Relaxed structures from a DFT study of an adatom of Cu on free-standing monolayer 1T-SnS2

They can include metastable forms and reference structures, such as a clean host or a free molecule. Learned potentials proposed many of the starting structures, and made any amorphous part.

A slab (CuS72Sn36, charge +2, net moment 1 μB), relaxed in r2SCAN+rVV10:
109
Lattice="21.931 0 0 -10.9655 18.9928 0 0 0 19" pbc="T T F"
S 2.055 1.109 7.79
S 19.876 1.108 7.788
S 5.515 1.044 8.047
S 16.417 1.043 8.046
S 0.001 4.167 8.012
S 7.341 4.241 8.041
S 14.589 4.241 8.04
S 3.722 4.263 7.982
S 18.209 4.264 7.98
S 9.149 1.056 8.063
S 12.782 1.056 8.062
S 10.965 4.241 8.063
S -1.826 7.374 8.074
S 1.827 7.374 8.075
S 5.501 7.413 8.076
S 9.146 7.417 8.088
S 12.785 7.417 8.088
S 16.43 7.414 8.074
S -3.657 10.549 8.117
S 0 10.539 8.113
S 3.657 10.549 8.118
S 7.32 10.577 8.124
S 10.965 10.585 8.127
S 14.61 10.578 8.123
S -5.488 13.719 8.143
S -1.829 13.7 8.121
S 1.829 13.7 8.121
S 5.488 13.718 8.143
S 10.966 16.842 8.072
S -7.317 16.869 8.145
S -3.655 16.863 8.103
S 0 16.866 8.091
S 3.656 16.863 8.103
S 7.317 16.868 8.145
S 9.146 13.759 8.163
S 12.785 13.76 8.163
Sn 0 0.205 8.626
Sn 1.928 3.212 9.377
Sn 20.002 3.213 9.375
Sn 5.54 3.179 9.483
Sn 9.155 3.175 9.527
Sn 12.776 3.175 9.527
Sn 16.39 3.179 9.482
Sn 0 6.34 9.532
Sn 7.327 6.346 9.539
Sn 14.604 6.346 9.537
Sn 3.682 6.353 9.519
Sn 18.249 6.353 9.517
Sn -7.204 18.973 9.546
Sn -3.605 18.987 9.541
Sn 0 18.989 9.539
Sn 3.606 18.987 9.54
Sn 7.205 18.973 9.546
Sn 10.965 6.344 9.551
Sn -5.487 9.502 9.576
Sn -1.827 9.495 9.575
Sn 1.827 9.495 9.576
Sn 5.487 9.501 9.578
Sn 9.14 9.505 9.587
Sn 12.79 9.505 9.587
Sn -7.297 12.654 9.613
Sn -3.642 12.652 9.599
Sn 0 12.653 9.593
Sn 3.642 12.651 9.601
Sn 7.297 12.654 9.615
Sn 10.965 12.662 9.617
Sn -5.436 15.81 9.613
Sn -1.813 15.817 9.574
Sn 1.813 15.817 9.574
Sn 5.437 15.81 9.612
Sn -9.091 15.815 9.66
Sn 9.09 15.814 9.661
S -0.002 1.879 10.686
S 3.621 2.113 10.913
S 18.31 2.114 10.911
S -1.817 5.2 10.946
S 1.817 5.2 10.948
S 7.308 2.118 10.986
S 10.966 2.115 11.001
S 14.623 2.119 10.985
S 5.473 5.254 10.978
S 9.135 5.276 11.006
S 12.797 5.276 11.005
S 16.458 5.255 10.976
S -3.647 8.41 11.028
S 0 8.402 11.03
S 3.647 8.41 11.029
S 7.306 8.434 11.037
S 10.966 8.445 11.042
S 14.625 8.434 11.035
S -1.811 17.943 11.024
S 1.812 17.943 11.024
S -5.428 17.957 11.038
S 5.431 17.957 11.037
S -5.47 11.595 11.069
S -1.821 11.585 11.059
S 1.821 11.585 11.06
S 5.47 11.595 11.07
S 9.136 11.622 11.074
S 12.795 11.622 11.074
S -7.274 14.77 11.102
S -3.63 14.766 11.069
S 0 14.768 11.052
S 3.63 14.767 11.069
S 7.273 14.77 11.103
S 10.965 14.832 11.083
S -8.946 17.912 11.159
S 8.947 17.912 11.156
Cu 10.966 18.691 11.212

A slab (CuS72Sn36, charge +2, net moment 1 μB), relaxed in r2SCAN+rVV10:
109
Lattice="21.931 0 0 -10.9655 18.9928 0 0 0 19" pbc="T T F"
S 1.799 1.073 7.543
S 14.573 4.247 7.539
S 3.737 4.274 7.461
S 9.132 13.625 7.473
S 10.934 16.893 7.548
S 5.481 1.06 7.551
S 9.137 1.06 7.574
S 12.792 1.06 7.581
S 16.454 1.085 7.596
S 20.091 1.06 7.607
S -0.007 4.187 7.569
S 7.328 4.229 7.555
S 10.953 4.227 7.569
S 18.251 4.2 7.59
S -1.832 7.368 7.582
S 1.824 7.383 7.573
S 5.493 7.403 7.561
S 9.136 7.387 7.567
S 12.781 7.394 7.568
S 16.442 7.385 7.576
S -3.654 10.546 7.58
S 0 10.547 7.587
S 7.301 10.536 7.564
S 10.966 10.533 7.557
S 3.656 10.552 7.589
S 14.616 10.55 7.572
S -5.484 13.718 7.569
S -1.824 13.716 7.583
S 1.833 13.722 7.59
S 5.484 13.723 7.58
S 12.788 13.716 7.552
S -7.322 16.889 7.55
S -3.656 16.883 7.57
S 0.007 16.885 7.584
S 3.671 16.896 7.589
S 7.337 16.902 7.579
Sn 1.969 3.247 8.84
Sn 9.138 15.667 8.861
Sn 18.24 -0.001 9.029
Sn -1.845 3.198 9.021
Sn 5.524 3.17 9.005
Sn 9.138 3.167 9.042
Sn 12.756 3.174 9.038
Sn 16.341 3.228 8.991
Sn 7.318 6.337 9.035
Sn 10.956 6.336 9.043
Sn -0.001 6.353 9.044
Sn 3.678 6.366 9.015
Sn 14.595 6.359 9.036
Sn -5.486 9.506 9.043
Sn 5.482 9.497 9.049
Sn 9.136 9.487 9.038
Sn 12.791 9.495 9.041
Sn 7.292 12.625 9.021
Sn 10.982 12.623 9.009
Sn -7.301 12.657 9.032
Sn -3.653 12.663 9.046
Sn -9.118 15.808 9.016
Sn -5.473 15.822 9.032
Sn -1.827 15.825 9.048
Sn -10.936 18.974 8.991
Sn -7.285 18.984 9.014
Sn -3.646 18.987 9.032
Sn -0.01 18.99 9.047
Sn 14.593 0.004 9.057
Sn 18.258 6.354 9.05
Sn -1.831 9.506 9.053
Sn 1.823 9.508 9.053
Sn -0.005 12.665 9.058
Sn 3.644 12.66 9.056
Sn 1.819 15.826 9.058
Sn 5.465 15.816 9.053
S 3.599 2.135 10.434
S 10.922 14.802 10.442
S 7.292 2.108 10.502
S 10.957 2.11 10.516
S 14.619 2.128 10.505
S 1.823 5.208 10.451
S -1.829 5.258 10.506
S 5.465 5.266 10.479
S 9.128 5.276 10.509
S 12.788 5.279 10.505
S 16.433 5.271 10.501
S -3.657 8.439 10.518
S 0 8.43 10.52
S 3.647 8.431 10.516
S 7.306 8.442 10.51
S 10.961 8.448 10.509
S 14.618 8.449 10.513
S -5.486 11.611 10.511
S -1.831 11.605 10.521
S 1.825 11.607 10.526
S 5.486 11.616 10.519
S 9.138 11.623 10.484
S 12.788 11.621 10.502
S -7.321 14.778 10.497
S -3.663 14.776 10.511
S -0.001 14.775 10.524
S 3.663 14.777 10.526
S 7.364 14.804 10.462
S -9.15 17.944 10.471
S -5.494 17.944 10.496
S -1.834 17.939 10.513
S 1.828 17.941 10.524
S 5.499 17.948 10.514
S -0.115 2.036 10.617
S 18.269 2.116 10.582
S 9.146 18.06 10.617
Cu 20.051 1.078 11.539

A slab (CuS72Sn36, net moment 1 μB), relaxed in r2SCAN+rVV10:
109
Lattice="21.931 0 0 -10.9655 18.9928 0 0 0 19" pbc="T T F"
S 2.033 1.174 7.888
S 19.901 1.175 7.886
S 10.967 16.649 7.883
S 5.494 1.054 8.117
S 9.143 1.059 8.117
S 12.789 1.06 8.116
S 16.439 1.054 8.115
S 0.001 4.234 8.114
S 3.659 4.232 8.12
S 7.315 4.224 8.118
S 10.966 4.221 8.121
S 14.617 4.224 8.117
S 18.274 4.232 8.119
S -1.823 7.393 8.115
S 1.825 7.393 8.115
S 5.488 7.388 8.12
S 9.138 7.386 8.122
S 12.795 7.386 8.122
S 16.445 7.388 8.12
S -3.655 10.55 8.111
S 3.657 10.55 8.11
S 7.311 10.545 8.116
S 10.967 10.546 8.114
S 14.622 10.546 8.117
S 0.001 10.552 8.11
S -5.473 13.716 8.109
S -1.826 13.716 8.107
S 1.827 13.716 8.106
S 5.475 13.716 8.107
S 9.132 13.709 8.112
S 12.802 13.71 8.113
S -7.298 16.878 8.109
S -3.649 16.877 8.11
S 0 16.885 8.108
S 3.65 16.877 8.107
S 7.3 16.877 8.106
Sn 0.001 0.001 8.641
Sn 10.967 0 9.58
Sn -1.826 3.191 9.581
Sn 1.828 3.19 9.582
Sn 5.49 3.17 9.579
Sn 9.14 3.167 9.588
Sn 12.793 3.167 9.587
Sn 16.443 3.17 9.578
Sn -3.656 6.343 9.588
Sn 0.001 6.35 9.589
Sn 3.659 6.343 9.588
Sn 7.312 6.332 9.59
Sn 10.966 6.331 9.588
Sn 14.62 6.332 9.589
Sn -5.481 9.497 9.583
Sn -1.827 9.501 9.578
Sn 1.829 9.501 9.578
Sn 5.483 9.497 9.582
Sn 9.139 9.495 9.586
Sn 12.794 9.495 9.587
Sn -7.3 12.654 9.582
Sn -3.65 12.66 9.575
Sn 0.001 12.662 9.572
Sn 3.652 12.66 9.573
Sn 7.302 12.654 9.58
Sn 10.966 12.655 9.573
Sn -9.115 15.816 9.576
Sn -5.465 15.818 9.583
Sn -1.822 15.826 9.573
Sn 1.825 15.826 9.572
Sn 5.467 15.819 9.58
Sn 9.117 15.816 9.574
Sn -7.287 18.98 9.579
Sn -3.643 18.99 9.584
Sn 3.645 18.99 9.582
Sn 7.29 18.98 9.576
S 3.636 2.098 11.022
S 14.624 2.114 11.049
S 18.297 2.097 11.02
S -1.831 5.296 11.049
S 1.833 5.297 11.05
S 3.658 8.452 11.05
S -5.475 11.603 11.047
S -1.826 11.609 11.043
S 1.828 11.609 11.042
S 5.477 11.603 11.045
S 9.144 11.609 11.047
S 12.788 11.608 11.048
S -7.293 14.759 11.043
S -3.643 14.767 11.046
S 0.002 14.772 11.04
S 3.646 14.767 11.043
S 7.295 14.759 11.04
S 10.966 14.797 11.016
S -5.461 17.931 11.045
S -1.818 17.934 11.046
S 1.821 17.934 11.045
S 5.463 17.93 11.042
Cu 0 0 11.117
S 7.309 2.115 11.051
S 10.967 2.108 11.052
S 0.001 2.224 11.068
S 5.487 5.271 11.053
S 9.139 5.276 11.054
S 12.794 5.275 11.054
S 16.446 5.271 11.052
S 7.31 8.444 11.053
S 10.966 8.443 11.052
S 14.622 8.443 11.053
S -3.656 8.451 11.05
S 0.001 8.455 11.051
S -9.039 17.88 11.064
S 9.04 17.88 11.062

A slab (CuS72Sn36, charge +1), relaxed in r2SCAN+rVV10:
109
Lattice="21.931 0 0 -10.9655 18.9928 0 0 0 19" pbc="T T F"
S 20.104 1.054 7.51
S 0.032 4.216 7.55
S 3.691 4.24 7.549
S 14.587 4.24 7.55
S 9.139 13.676 7.55
S 1.841 1.083 7.551
S 5.487 1.059 7.575
S 9.139 1.058 7.581
S 12.79 1.059 7.575
S 16.436 1.084 7.551
S 7.319 4.224 7.578
S 10.958 4.224 7.579
S 18.245 4.216 7.55
S -1.827 7.378 7.568
S 1.834 7.386 7.574
S 5.491 7.391 7.578
S 9.139 7.386 7.582
S 12.787 7.391 7.579
S 16.443 7.387 7.575
S -3.656 10.549 7.578
S 0.002 10.549 7.577
S 3.659 10.549 7.581
S 7.31 10.542 7.579
S 10.967 10.542 7.58
S 14.618 10.549 7.582
S -5.485 13.716 7.579
S -1.827 13.716 7.578
S 1.83 13.716 7.577
S 5.486 13.711 7.575
S 12.792 13.711 7.577
S -7.315 16.885 7.57
S -3.656 16.884 7.578
S 0.002 16.884 7.578
S 3.662 16.885 7.568
S 7.33 16.856 7.55
S 10.948 16.856 7.552
Sn -1.826 3.19 8.943
Sn -10.944 18.98 8.944
Sn 7.29 18.98 8.943
Sn 1.898 3.205 8.989
Sn 5.506 3.168 9.041
Sn 9.139 3.166 9.05
Sn 12.772 3.168 9.041
Sn 16.38 3.205 8.99
Sn -3.659 6.345 9.034
Sn 0.005 6.345 9.033
Sn 3.67 6.348 9.04
Sn 7.316 6.333 9.05
Sn 14.608 6.348 9.042
Sn -5.482 9.501 9.046
Sn -1.827 9.501 9.041
Sn 1.829 9.501 9.044
Sn 5.484 9.495 9.05
Sn 7.303 12.64 9.041
Sn 10.974 12.64 9.042
Sn -7.305 12.658 9.046
Sn -3.653 12.662 9.045
Sn -0.001 12.662 9.045
Sn 3.651 12.658 9.045
Sn 9.139 15.746 8.99
Sn -9.127 15.816 9.035
Sn -5.477 15.824 9.042
Sn -1.827 15.825 9.045
Sn 1.823 15.824 9.041
Sn 5.473 15.815 9.034
Sn -7.295 18.989 9.034
Sn -3.649 18.99 9.045
Sn -0.004 18.99 9.045
Sn 3.641 18.989 9.034
Sn 10.962 6.333 9.051
Sn 9.139 9.49 9.051
Sn 12.793 9.495 9.051
S -0.06 2.075 10.49
S 3.643 2.114 10.493
S 7.309 2.106 10.515
S 10.968 2.106 10.516
S 14.634 2.114 10.494
S 18.338 2.074 10.49
S -1.827 5.247 10.472
S 1.825 5.262 10.493
S 5.479 5.273 10.509
S 9.138 5.274 10.518
S 12.797 5.273 10.51
S 16.452 5.262 10.494
S -3.651 8.435 10.508
S -0.002 8.435 10.507
S 3.652 8.44 10.515
S 7.309 8.441 10.518
S 10.967 8.441 10.518
S 14.626 8.44 10.516
S -5.48 11.607 10.514
S -1.827 11.604 10.511
S 1.827 11.607 10.513
S 5.481 11.609 10.515
S 9.138 11.611 10.51
S 12.796 11.609 10.517
S -7.312 14.777 10.509
S -3.656 14.772 10.512
S 0.002 14.772 10.511
S 3.659 14.776 10.508
S 7.32 14.78 10.494
S 10.956 14.781 10.495
S -5.488 17.937 10.509
S -1.827 17.935 10.513
S 1.834 17.937 10.508
S -9.162 17.952 10.473
S 5.508 17.952 10.472
S 9.138 18.008 10.491
Cu 20.102 1.056 11.49

A slab (CuS72Sn36, charge +2, net moment 1 μB), relaxed in HSE06:
109
Lattice="21.9573 0 0 -10.9787 19.0156 0 0 0 19" pbc="T T F"
S 3.759 4.287 7.386
S 9.146 13.62 7.391
S 1.775 1.068 7.542
S 5.482 1.056 7.507
S 9.151 1.055 7.525
S 12.815 1.057 7.543
S 7.344 4.229 7.492
S 10.974 4.227 7.514
S 14.595 4.251 7.501
S 1.82 7.386 7.53
S 5.501 7.412 7.496
S 9.154 7.393 7.499
S 12.805 7.399 7.515
S 16.471 7.389 7.543
S 7.311 10.547 7.497
S 10.988 10.542 7.493
S -3.655 10.557 7.544
S -0.003 10.558 7.547
S 3.657 10.566 7.534
S 14.64 10.564 7.525
S -5.489 13.737 7.53
S -1.827 13.732 7.544
S 1.834 13.74 7.547
S 5.493 13.746 7.531
S 12.805 13.74 7.508
S -7.337 16.913 7.522
S -3.662 16.901 7.53
S 0.009 16.902 7.544
S 10.941 16.943 7.544
S 16.489 1.082 7.594
S 20.114 1.063 7.642
S -0.025 4.17 7.572
S 18.286 4.195 7.593
S -1.833 7.369 7.559
S 3.681 16.918 7.559
S 7.355 16.951 7.575
Sn 2.006 3.272 8.748
Sn 9.148 15.645 8.758
Sn 5.543 3.173 8.932
Sn 3.69 6.382 8.943
Sn 7.297 12.63 8.944
Sn 11.002 12.629 8.934
Sn 14.611 0.004 9.016
Sn 9.154 3.17 8.969
Sn 12.771 3.177 8.98
Sn 16.352 3.236 8.952
Sn 20.099 3.194 9.049
Sn 7.332 6.344 8.951
Sn 10.973 6.342 8.967
Sn 0.003 6.358 9.004
Sn 14.613 6.368 8.98
Sn 18.281 6.361 9.015
Sn -5.49 9.517 8.988
Sn -1.831 9.515 9.003
Sn 1.827 9.519 8.989
Sn 5.491 9.507 8.97
Sn 9.151 9.494 8.951
Sn 12.81 9.503 8.97
Sn -7.307 12.671 8.972
Sn -3.655 12.677 8.993
Sn -0.003 12.679 9.001
Sn 3.649 12.674 8.989
Sn -9.131 15.828 8.972
Sn -5.48 15.841 8.981
Sn -1.828 15.843 8.993
Sn 1.823 15.844 9.003
Sn 5.474 15.834 9.005
Sn -10.958 19.003 9.017
Sn -7.294 19.009 8.971
Sn -3.648 19.009 8.971
Sn -0.008 19.012 8.988
Sn 18.263 0.011 9.051
S 7.306 2.113 10.417
S 10.967 2.113 10.437
S 14.627 2.135 10.444
S 3.609 2.154 10.35
S 1.847 5.211 10.368
S 5.48 5.274 10.383
S 9.14 5.285 10.415
S 12.799 5.288 10.425
S 16.444 5.281 10.443
S 3.661 8.443 10.429
S 7.32 8.45 10.41
S 10.972 8.458 10.415
S 14.632 8.462 10.437
S -5.493 11.625 10.438
S 1.833 11.619 10.448
S 5.497 11.623 10.429
S 9.151 11.632 10.385
S 12.802 11.632 10.418
S -7.33 14.791 10.428
S -3.666 14.794 10.442
S 7.387 14.809 10.372
S 10.921 14.811 10.354
S -9.146 17.958 10.429
S -5.496 17.968 10.428
S -1.836 17.961 10.438
S -1.825 5.28 10.471
S 0.009 8.444 10.453
S -3.662 8.454 10.457
S -1.83 11.62 10.452
S 0.001 14.79 10.452
S 3.67 14.786 10.454
S 1.826 17.96 10.457
S 5.493 17.957 10.472
S -0.139 2.024 10.642
S 18.267 2.132 10.567
S 9.157 18.118 10.642
Cu 20.067 1.088 11.614

A slab (CuS72Sn36, charge +1), relaxed in HSE06:
109
Lattice="21.9573 0 0 -10.9787 19.0156 0 0 0 19" pbc="T T F"
S 1.835 1.085 7.522
S 5.491 1.062 7.539
S 9.148 1.06 7.543
S 12.805 1.061 7.534
S 16.463 1.084 7.516
S 20.128 1.057 7.483
S 0.027 4.217 7.52
S 3.697 4.248 7.508
S 7.327 4.23 7.541
S 10.969 4.23 7.538
S 14.6 4.248 7.503
S 18.273 4.217 7.516
S -1.829 7.388 7.529
S 1.835 7.396 7.538
S 5.497 7.401 7.541
S 9.148 7.396 7.544
S 12.8 7.401 7.538
S 16.463 7.396 7.533
S -3.66 10.564 7.54
S 0.001 10.563 7.541
S 3.662 10.563 7.544
S 7.317 10.555 7.54
S 10.979 10.555 7.539
S 14.635 10.564 7.542
S -5.492 13.735 7.541
S -1.83 13.734 7.542
S 1.832 13.734 7.541
S 5.491 13.729 7.537
S 9.148 13.69 7.505
S 12.806 13.73 7.536
S -7.325 16.908 7.532
S -3.662 16.905 7.542
S 0 16.905 7.54
S 3.665 16.906 7.529
S 7.34 16.885 7.517
S 10.958 16.886 7.518
Sn -1.83 3.186 8.911
Sn 1.901 3.212 8.931
Sn 16.396 3.211 8.925
Sn 9.148 15.764 8.927
Sn -10.966 19.008 8.912
Sn 7.305 19.008 8.909
Sn 7.324 -0.002 8.992
Sn 10.973 -0.002 8.99
Sn 5.512 3.174 8.987
Sn 9.149 3.171 8.996
Sn 12.786 3.174 8.983
Sn 7.324 6.342 8.997
Sn 10.974 6.342 8.995
Sn -3.664 6.352 8.977
Sn 0.004 6.352 8.98
Sn 3.674 6.357 8.987
Sn 14.623 6.356 8.982
Sn -5.49 9.514 8.989
Sn -1.83 9.514 8.987
Sn 1.83 9.514 8.992
Sn 5.49 9.508 8.998
Sn 9.149 9.503 8.996
Sn 12.807 9.508 8.995
Sn -7.315 12.674 8.991
Sn -3.658 12.679 8.993
Sn -0.002 12.679 8.993
Sn 3.655 12.675 8.992
Sn 7.311 12.656 8.985
Sn 10.986 12.656 8.985
Sn -9.14 15.837 8.979
Sn -5.485 15.844 8.989
Sn -1.83 15.845 8.993
Sn 1.825 15.844 8.987
Sn 5.48 15.837 8.979
Sn -7.306 19.013 8.982
Sn 3.646 19.013 8.977
S -0.056 2.082 10.431
S 3.644 2.121 10.424
S 7.317 2.111 10.447
S 10.982 2.111 10.444
S 14.653 2.121 10.418
S 18.351 2.082 10.428
S -1.831 5.258 10.405
S 1.828 5.266 10.423
S 5.485 5.281 10.44
S 9.149 5.282 10.448
S 12.813 5.28 10.436
S 16.469 5.265 10.417
S -3.658 8.445 10.436
S -0.003 8.446 10.439
S 3.655 8.451 10.447
S 7.318 8.453 10.449
S 10.98 8.452 10.448
S 14.642 8.45 10.443
S -5.489 11.621 10.444
S -1.83 11.619 10.443
S 1.828 11.622 10.445
S 5.488 11.625 10.446
S 9.149 11.626 10.438
S 12.809 11.625 10.445
S -7.324 14.795 10.439
S -3.662 14.791 10.444
S 0.002 14.792 10.443
S 3.664 14.796 10.438
S 7.333 14.8 10.42
S 10.964 14.8 10.42
S -9.171 17.971 10.407
S -5.496 17.961 10.44
S -1.829 17.959 10.444
S 1.836 17.962 10.437
S 5.51 17.973 10.404
S 9.147 18.021 10.429
Cu 20.126 1.055 11.517

A slab (CuS72Sn36, charge -1), relaxed in r2SCAN+rVV10:
109
Lattice="21.931 0 0 -10.9655 18.9928 0 0 0 19" pbc="T T F"
S 2.111 1.219 7.893
S 19.824 1.22 7.891
S 10.968 16.559 7.889
S 16.428 1.058 8.15
S 0.002 4.241 8.132
S -1.819 7.402 8.148
S 1.822 7.402 8.147
S 3.658 10.55 8.15
S 0.001 10.552 8.147
S -5.464 13.716 8.146
S -1.826 13.717 8.146
S 1.828 13.717 8.144
S 5.467 13.715 8.141
S 9.13 13.698 8.148
S -7.292 16.874 8.13
S -3.644 16.87 8.146
S 0 16.886 8.15
S 3.646 16.87 8.142
S 7.295 16.874 8.126
S 5.506 1.057 8.153
S 9.153 1.062 8.162
S 12.78 1.062 8.16
S 3.668 4.24 8.154
S 7.32 4.226 8.163
S 10.967 4.218 8.171
S 14.613 4.227 8.162
S 18.266 4.24 8.153
S 5.496 7.395 8.162
S 9.136 7.388 8.17
S 12.798 7.388 8.171
S 16.438 7.396 8.163
S 7.31 10.536 8.16
S 10.967 10.541 8.161
S 14.625 10.537 8.162
S -3.656 10.55 8.152
S 12.806 13.699 8.151
Sn 0.002 0.001 8.634
Sn 7.317 -0.001 9.624
Sn 10.967 0.002 9.625
Sn 14.617 -0.001 9.621
Sn -1.824 3.172 9.594
Sn 1.827 3.172 9.595
Sn 5.486 3.168 9.62
Sn 9.139 3.165 9.636
Sn 12.795 3.165 9.635
Sn 16.447 3.167 9.618
Sn -3.655 6.337 9.626
Sn 0.001 6.339 9.618
Sn 3.657 6.337 9.625
Sn 7.311 6.331 9.636
Sn 10.967 6.332 9.638
Sn 14.623 6.331 9.637
Sn -5.482 9.497 9.627
Sn -1.826 9.497 9.614
Sn 1.829 9.498 9.613
Sn 5.485 9.497 9.624
Sn 9.139 9.498 9.635
Sn 12.795 9.498 9.636
Sn -7.305 12.659 9.624
Sn -3.653 12.662 9.613
Sn 0.001 12.662 9.61
Sn 3.656 12.662 9.61
Sn 7.307 12.659 9.62
Sn 10.967 12.66 9.616
Sn -9.13 15.827 9.592
Sn -5.475 15.824 9.615
Sn -1.826 15.827 9.613
Sn 1.829 15.828 9.609
Sn 5.477 15.824 9.61
Sn 9.133 15.827 9.589
Sn -7.305 18.988 9.594
Sn 7.308 18.988 9.59
Cu -0.001 0.001 11.111
S 3.641 2.101 11.055
S 7.312 2.123 11.097
S 10.967 2.109 11.1
S 14.622 2.123 11.095
S 18.293 2.1 11.053
S 0.001 2.233 11.095
S -1.824 5.287 11.076
S 1.827 5.287 11.076
S 5.495 5.27 11.097
S 9.137 5.275 11.102
S 12.797 5.275 11.102
S 16.439 5.269 11.097
S 7.31 8.444 11.1
S 10.967 8.445 11.101
S 14.623 8.443 11.101
S -3.655 8.453 11.09
S 0.002 8.452 11.084
S 3.658 8.453 11.088
S -5.473 11.602 11.089
S -1.828 11.607 11.08
S 1.831 11.607 11.078
S 5.476 11.602 11.085
S 9.15 11.602 11.094
S 12.783 11.602 11.095
S -7.299 14.77 11.074
S -3.646 14.768 11.082
S 0.002 14.775 11.078
S 3.649 14.768 11.078
S 7.301 14.77 11.069
S 10.966 14.791 11.051
S -9.032 17.877 11.093
S -5.474 17.93 11.074
S -1.816 17.934 11.088
S 1.82 17.933 11.085
S 5.476 17.93 11.07
S 9.033 17.877 11.09

A slab (CuS72Sn36, charge -1, net moment 2 μB), relaxed in r2SCAN+rVV10:
109
Lattice="21.931 0 0 -10.9655 18.9928 0 0 0 19" pbc="T T F"
S 2.027 1.168 7.887
S 19.905 1.168 7.892
S 10.966 16.657 7.875
S 5.492 1.048 8.11
S 9.142 1.05 8.106
S 16.44 1.044 8.113
S 12.79 1.052 8.108
S -0.003 4.24 8.113
S 3.657 4.239 8.111
S 7.311 4.232 8.102
S 10.968 4.228 8.104
S 14.616 4.231 8.104
S 18.28 4.238 8.113
S -1.823 7.386 8.107
S 1.823 7.389 8.106
S 5.485 7.381 8.105
S 9.137 7.382 8.104
S 12.795 7.378 8.104
S 16.446 7.384 8.107
S -3.658 10.56 8.1
S 0.002 10.561 8.1
S 3.653 10.56 8.099
S 7.311 10.556 8.102
S 10.963 10.557 8.099
S 14.624 10.556 8.102
S -5.475 13.711 8.102
S -1.826 13.713 8.101
S 1.826 13.71 8.101
S 5.474 13.713 8.103
S 9.13 13.702 8.105
S 12.8 13.704 8.105
S -7.301 16.888 8.101
S -3.649 16.886 8.103
S -0.002 16.893 8.101
S 3.653 16.885 8.104
S 7.297 16.888 8.106
Sn -10.963 18.987 8.651
Sn 10.966 0.001 9.573
Sn -1.826 3.19 9.587
Sn 1.827 3.191 9.584
Sn 5.49 3.171 9.57
Sn 9.14 3.167 9.575
Sn 12.792 3.167 9.576
Sn 16.442 3.17 9.573
Sn -3.658 6.343 9.58
Sn 0 6.35 9.585
Sn 3.659 6.343 9.578
Sn 7.312 6.332 9.574
Sn 10.966 6.331 9.571
Sn 14.619 6.332 9.575
Sn -5.483 9.497 9.571
Sn -1.828 9.502 9.57
Sn 1.828 9.502 9.569
Sn 5.483 9.497 9.571
Sn 9.138 9.495 9.572
Sn 12.793 9.495 9.572
Sn -7.302 12.655 9.573
Sn -3.652 12.661 9.568
Sn 0 12.663 9.567
Sn 3.652 12.66 9.568
Sn 7.302 12.654 9.573
Sn 10.966 12.654 9.566
Sn -9.116 15.815 9.571
Sn -5.467 15.82 9.58
Sn -1.824 15.827 9.569
Sn 1.824 15.826 9.569
Sn 5.467 15.82 9.582
Sn 9.115 15.814 9.574
Sn -7.288 18.98 9.575
Sn -3.644 18.99 9.577
Sn 3.644 18.99 9.58
Sn 7.29 18.98 9.581
S 3.641 2.091 11.021
S 7.309 2.107 11.044
S 10.968 2.102 11.043
S 14.618 2.107 11.046
S 18.296 2.091 11.025
S -1.833 5.305 11.048
S 1.835 5.306 11.047
S 5.489 5.279 11.042
S 9.139 5.285 11.04
S 12.793 5.282 11.04
S 16.444 5.282 11.045
S -3.659 8.444 11.043
S 0.003 8.449 11.045
S 3.656 8.444 11.042
S 7.313 8.434 11.041
S 10.964 8.432 11.04
S 14.623 8.434 11.041
S -5.477 11.606 11.039
S -1.827 11.615 11.037
S 1.827 11.613 11.037
S 5.477 11.608 11.039
S 9.144 11.61 11.039
S 12.789 11.613 11.039
S -7.298 14.748 11.041
S 7.293 14.747 11.043
S -3.642 14.758 11.043
S -0.002 14.764 11.038
S 3.646 14.757 11.044
S 10.968 14.784 11.015
S -5.46 17.941 11.043
S -1.818 17.941 11.041
S 1.819 17.943 11.043
S 5.46 17.937 11.046
Cu -0.005 0.012 11.125
S 0 2.228 11.085
S -9.044 17.886 11.058
S 9.041 17.884 11.067
